Relaxed crystal structures

CuNi4O5 (C2/m), relaxed in r2SCAN+U:
{"group": "C2/m", "cell": {"a": 9.294, "b": 4.164, "c": 6.543, "beta": 133.32}, "sites": [["Cu", "2a", 0, 0, 0], ["Ni", "4i", 0.2002, 0, 0.5991], ["Ni", "4i", 0.3985, 0, 0.1994], ["O", "2b", 0, 0.5, 0], ["O", "4i", 0.0978, 0, 0.8053], ["O", "4i", 0.3138, 0, 0.4201]]}

Li5CuO3 (Imm2), relaxed in r2SCAN+U:
{"group": "Imm2", "cell": {"a": 3.299, "b": 9.943, "c": 4.689}, "sites": [["Cu", "2b", 0, 0.5, 0.745], ["Li", "2b", 0, 0.5, 0.2387], ["Li", "4d", 0, 0.1693, 0.247], ["Li", "4d", 0, 0.1667, 0.7434], ["O", "2a", 0, 0, -0.035], ["O", "4d", 0, 0.326, 0.0019]]}

LiCuO2 (R-3m), relaxed in HSE06:
{"group": "R-3m", "cell": {"a": 2.877, "c": 14.235}, "sites": [["Cu", "3a", 0, 0, 0], ["Li", "3b", 0, 0, 0.5], ["O", "6c", 0, 0, 0.2578]]}

LiCuO2 (I41/amd), relaxed in r2SCAN+U:
{"group": "I4_1/amd", "origin": 2, "cell": {"a": 4.008, "c": 8.318}, "sites": [["Cu", "4a", 0, 0.75, 0.125], ["Li", "4b", 0, 0.25, 0.375], ["O", "8e", 0, 0.25, 0.1078]]}

Li2CuO3 (C2/m), relaxed in r2SCAN+U:
{"group": "C2/m", "cell": {"a": 4.924, "b": 8.592, "c": 4.978, "beta": 108.87}, "sites": [["Cu", "4g", 0, 0.1659, 0], ["Li", "2b", 0, 0.5, 0], ["Li", "2c", 0, 0, 0.5], ["Li", "4h", 0, 0.6635, 0.5], ["O", "4i", 0.2234, 0, 0.2342], ["O", "8j", 0.2591, 0.3221, 0.2273]]}

LiCuO2 (I41/amd), relaxed in HSE06:
{"group": "I4_1/amd", "origin": 2, "cell": {"a": 3.974, "c": 8.427}, "sites": [["Cu", "4a", 0, 0.75, 0.125], ["Li", "4b", 0, 0.25, 0.375], ["O", "8e", 0, 0.25, 0.1052]]}
